Relaxed structures from a DFT study of an interstitial N2 molecule in amorphous In-Zn oxide (In:Zn = 1:2)

They can include metastable forms and reference structures, such as a clean host or a free molecule. Learned potentials proposed many of the starting structures, and made any amorphous part.

A periodic cell (In24N2O84Zn48), relaxed in r2SCAN:
158
Lattice="12.4766 0 0 0 12.4766 0 0 0 12.4766" pbc="T T T"
O 9.547 9.128 0.052
O 8.716 0.62 0.233
O 2.732 9.872 0.221
O 11.251 11.56 0.31
In 0.799 10.62 0.533
In 6.585 0.025 0.582
O 11.939 6.397 0.76
In 7.341 9.206 0.774
O 11.65 2.266 0.859
Zn 10.451 5.144 1.024
O 9.195 6.562 0.985
Zn 9.363 2.335 1.155
O 5.218 9.318 1.21
O 1.62 4.317 1.273
Zn 10.746 7.99 1.316
O 4.512 12.263 1.326
In 7.345 5.707 1.384
O 4.444 3.044 1.634
O 0.075 8.958 1.579
In 9.638 11.715 1.627
In 3.519 5.059 1.688
O 2.9 7.119 1.69
Zn 0.912 7.113 1.847
Zn 3.755 10.524 1.794
O 8.075 3.74 1.983
O 7.764 10.918 1.974
O 5.428 5.856 2.063
In 0.053 3.542 2.254
Zn 6.222 3.021 2.529
O 0.93 11.702 2.46
O 6.71 1.095 2.574
In 4.919 7.797 2.589
O 9.928 1.108 2.69
O 7.157 8.146 2.76
O 10.87 4.588 2.866
Zn 3.082 2.383 3.067
In 11.922 0.47 3.224
Zn 5.203 0.087 3.272
O 1.021 2.05 3.299
O 10.625 7.953 3.301
Zn 12.029 9.524 3.391
O 10.742 11.053 3.374
O 3.262 9.937 3.59
Zn 7.206 9.987 3.644
Zn 8.975 4.113 3.683
O 3.159 4.268 3.724
Zn 8.202 1.091 3.764
O 0.909 6.826 3.766
Zn 8.757 7.635 3.835
Zn 2.154 11.61 3.946
O 3.526 0.715 4.002
O 6.33 4.034 4.157
In 11.338 6.215 4.355
O 4.16 7.061 4.359
Zn 2.26 8.275 4.383
Zn 4.82 5.078 4.514
Zn 1.766 5.275 4.543
O 5.923 11.103 4.492
O 9.113 5.84 4.62
O 8.693 2.662 4.934
O 8.454 9.236 4.975
O 0.712 9.508 4.992
Zn 9.609 10.817 4.959
O 0.021 4.383 5.149
Zn 0.721 2.521 5.186
Zn 4.442 10.139 5.23
O 11.747 1.124 5.27
O 8.487 12.386 5.321
Zn 6.763 2.97 5.668
Zn 9.879 1.404 5.765
O 1.764 12.045 5.891
O 5.784 1.377 6.016
In 3.735 0.927 6.127
O 11.537 7.158 6.227
Zn 11.664 9.082 6.228
O 2.319 2.546 6.286
O 2.32 5.975 6.257
Zn 4.258 6.92 6.338
O 3.361 8.903 6.251
Zn 8.482 5.277 6.36
O 10.846 10.876 6.513
In 6.653 12.012 6.501
Zn 12.305 12.141 6.463
O 4.753 4.961 6.601
Zn 7.697 8.703 6.657
O 4.492 11.471 6.792
Zn 11.781 4.221 6.913
Zn 2.979 4.266 6.985
In 1.908 10.239 6.95
O 5.895 7.919 7.178
O 7.339 3.939 7.284
In 0.946 7.013 7.326
O 8.558 6.968 7.426
O 9.961 4.351 7.485
O 7.862 10.516 7.515
O 9.766 1.119 7.693
Zn 1.485 1.488 7.85
Zn 9.494 11.635 7.824
O 0.477 8.983 7.852
Zn 8.784 2.842 8.03
N 10.186 8.926 8.047
O 0.042 2.781 8.087
Zn 5.679 4.383 8.242
Zn 4.309 8.698 8.188
O 0.272 0.013 8.4
O 3.309 1.082 8.353
O 12.283 5.626 8.372
In 10.179 6.115 8.635
O 2.764 7.553 8.551
Zn 11.349 1.372 8.804
In 6.968 7.07 8.846
O 6.402 12.381 8.794
In 4.285 11.732 8.945
O 2.685 4.322 8.985
O 2.439 10.544 8.992
N 10.412 9.134 9.098
Zn 0.759 4.172 9.238
O 5.25 9.812 9.403
Zn 3.524 2.589 9.533
O 5.381 5.938 9.516
O 5.399 3.096 9.684
Zn 1.353 8.829 9.711
In 7.278 10.538 9.653
O 8.328 2.264 9.848
Zn 6.44 1.455 9.858
O 8.381 5.689 9.935
O 7.932 8.55 9.938
O 9.325 11.477 9.919
In 3.25 6.186 10.034
Zn 1.104 11.628 9.986
O 10.76 6.981 10.446
O 11.103 1.435 10.693
Zn 9.23 0.792 10.841
O 0.152 10.043 10.852
In 7.991 3.931 10.977
O 1.524 7.256 10.953
O 4.252 11.858 11.001
O 0.302 4.345 11.081
In 10.601 10.335 11.168
Zn 12.351 6.342 11.34
O 4.239 7.793 11.278
O 3.059 2.259 11.442
In 8.915 7.296 11.386
Zn 11.342 3.185 11.515
Zn 5.54 6.353 11.543
In 4.666 9.869 11.52
O 6.296 1.647 11.81
O 6.748 10.694 11.781
O 1.359 12.389 11.818
Zn 1.951 3.777 11.945
O 3.658 5.002 11.87
In 4.933 3.19 11.996
O 6.492 4.658 12.15
Zn 3.252 0.423 12.228
Zn 12.193 0.784 12.235
O 9.681 3.832 12.218
O 6.999 7.341 12.354
Zn 2.656 7.914 12.432

A periodic cell (In24N2O84Zn48), relaxed in HSE06:
158
Lattice="12.4766 0 0 0 12.4766 0 0 0 12.4766" pbc="T T T"
O 9.542 9.12 0.039
O 8.708 0.623 0.239
O 2.723 9.87 0.22
O 11.234 11.555 0.32
In 0.798 10.626 0.532
In 6.58 0.019 0.59
O 11.65 2.273 0.849
O 11.941 6.401 0.752
In 7.326 9.199 0.772
Zn 10.449 5.156 1.032
O 9.182 6.557 0.971
Zn 9.363 2.338 1.152
O 5.21 9.286 1.21
O 1.634 4.29 1.28
Zn 10.748 7.988 1.307
O 4.523 12.242 1.331
In 7.349 5.691 1.358
O 4.446 3.051 1.629
O 0.076 8.967 1.562
In 9.629 11.728 1.633
In 3.522 5.052 1.688
O 2.901 7.1 1.675
Zn 0.91 7.119 1.846
Zn 3.76 10.502 1.787
O 8.085 3.753 1.99
O 5.437 5.848 2.025
O 7.773 10.906 1.959
In 0.058 3.528 2.236
Zn 6.226 3.02 2.529
O 0.905 11.706 2.469
O 6.713 1.092 2.575
In 4.937 7.765 2.58
O 9.937 1.105 2.688
O 7.156 8.147 2.757
O 10.9 4.589 2.861
Zn 3.074 2.39 3.074
In 11.91 0.462 3.242
Zn 5.2 0.085 3.273
O 0.997 2.047 3.298
O 10.629 7.946 3.291
Zn 12.024 9.54 3.368
O 10.722 11.058 3.374
O 3.257 9.959 3.593
Zn 7.205 9.985 3.636
Zn 8.993 4.113 3.689
O 3.151 4.276 3.718
Zn 8.205 1.093 3.768
O 0.911 6.833 3.759
Zn 8.763 7.636 3.835
O 3.526 0.723 4.014
Zn 2.142 11.616 3.953
O 6.315 4.021 4.159
In 11.349 6.222 4.345
O 4.182 7.063 4.351
Zn 2.259 8.295 4.376
Zn 4.808 5.061 4.532
Zn 1.759 5.285 4.543
O 5.929 11.101 4.496
O 9.131 5.838 4.624
O 8.701 2.658 4.934
O 8.445 9.232 4.975
O 0.711 9.525 4.97
Zn 9.602 10.815 4.973
Zn 0.714 2.524 5.184
O 0.017 4.382 5.157
Zn 4.435 10.151 5.224
O 11.745 1.11 5.275
O 8.48 12.386 5.328
Zn 6.767 2.967 5.668
Zn 9.874 1.391 5.775
O 1.76 12.03 5.91
O 5.785 1.371 6.03
In 3.744 0.929 6.13
O 11.566 7.155 6.202
O 3.362 8.908 6.248
Zn 11.69 9.079 6.209
O 2.326 2.536 6.278
O 2.31 5.975 6.257
Zn 4.251 6.923 6.335
Zn 8.499 5.287 6.372
O 10.838 10.861 6.523
In 6.647 12.011 6.501
Zn 12.297 12.127 6.471
O 4.742 4.961 6.606
Zn 7.696 8.711 6.664
O 4.495 11.479 6.792
Zn 11.778 4.242 6.923
Zn 2.97 4.267 6.99
In 1.922 10.232 6.953
O 5.9 7.918 7.191
O 7.342 3.942 7.279
In 0.946 7.009 7.323
O 8.566 6.97 7.446
O 9.962 4.358 7.515
O 7.851 10.531 7.52
O 9.767 1.125 7.705
Zn 1.489 1.481 7.834
O 0.496 8.975 7.838
Zn 9.489 11.637 7.836
Zn 8.777 2.846 8.041
O 0.055 2.792 8.081
N 10.207 8.915 8.07
Zn 5.685 4.388 8.244
Zn 4.318 8.701 8.195
O 0.273 0.023 8.402
O 3.312 1.083 8.352
O 12.275 5.646 8.375
O 2.777 7.539 8.536
In 10.168 6.107 8.659
Zn 11.363 1.387 8.8
In 6.972 7.08 8.849
O 6.396 12.378 8.807
In 4.285 11.735 8.942
O 2.685 4.328 8.99
O 2.439 10.543 8.982
N 10.419 9.139 9.112
Zn 0.758 4.188 9.231
O 5.249 9.827 9.405
Zn 3.529 2.591 9.538
O 5.394 5.95 9.514
O 5.396 3.099 9.686
Zn 1.354 8.832 9.708
In 7.269 10.541 9.658
Zn 6.435 1.461 9.868
O 8.318 2.277 9.864
O 8.377 5.697 9.943
O 7.925 8.556 9.934
O 9.319 11.468 9.938
In 3.261 6.192 10.023
Zn 1.1 11.622 9.986
O 10.746 6.968 10.452
O 11.1 1.439 10.69
Zn 9.231 0.794 10.845
O 1.534 7.256 10.939
O 0.133 10.053 10.852
In 8.012 3.947 10.976
O 4.219 11.836 10.989
O 0.308 4.341 11.075
In 10.593 10.342 11.186
Zn 12.357 6.345 11.334
O 4.246 7.803 11.258
O 3.069 2.265 11.446
In 8.91 7.308 11.383
Zn 11.346 3.186 11.517
Zn 5.537 6.347 11.545
In 4.662 9.871 11.514
O 6.254 1.616 11.817
O 6.731 10.687 11.788
O 1.346 12.386 11.828
Zn 1.963 3.792 11.94
O 3.673 5.009 11.861
In 4.937 3.188 11.998
O 6.505 4.637 12.14
Zn 3.251 0.422 12.216
Zn 12.172 0.773 12.235
O 9.685 3.838 12.216
O 7.002 7.339 12.347
Zn 2.677 7.912 12.422
